Relaxed crystal structures

Ba4Fe3O9 (Cm), relaxed in r2SCAN:
{"group": "Cm", "cell": {"a": 12.873, "b": 5.833, "c": 8.1, "beta": 125.81}, "sites": [["Ba", "2a", 0, 0, 0], ["Ba", "2a", 0.039, 0, 0.52], ["Ba", "2a", 0.3122, 0, 0.0667], ["Ba", "2a", 0.3705, 0, 0.6193], ["Fe", "2a", 0.6351, 0, 0.3423], ["Fe", "2a", 0.6767, 0, 0.7492], ["Fe", "2a", 0.6862, 0, 0.0893], ["O", "2a", 0.506, 0, 0.0559], ["O", "2a", 0.5353, 0, 0.4469], ["O", "2a", 0.8475, 0, 0.1302], ["O", "4b", 0.1027, 0.2796, 0.8338], ["O", "4b", 0.219, 0.2627, 0.2984], ["O", "4b", 0.2618, 0.2751, 0.7278]]}
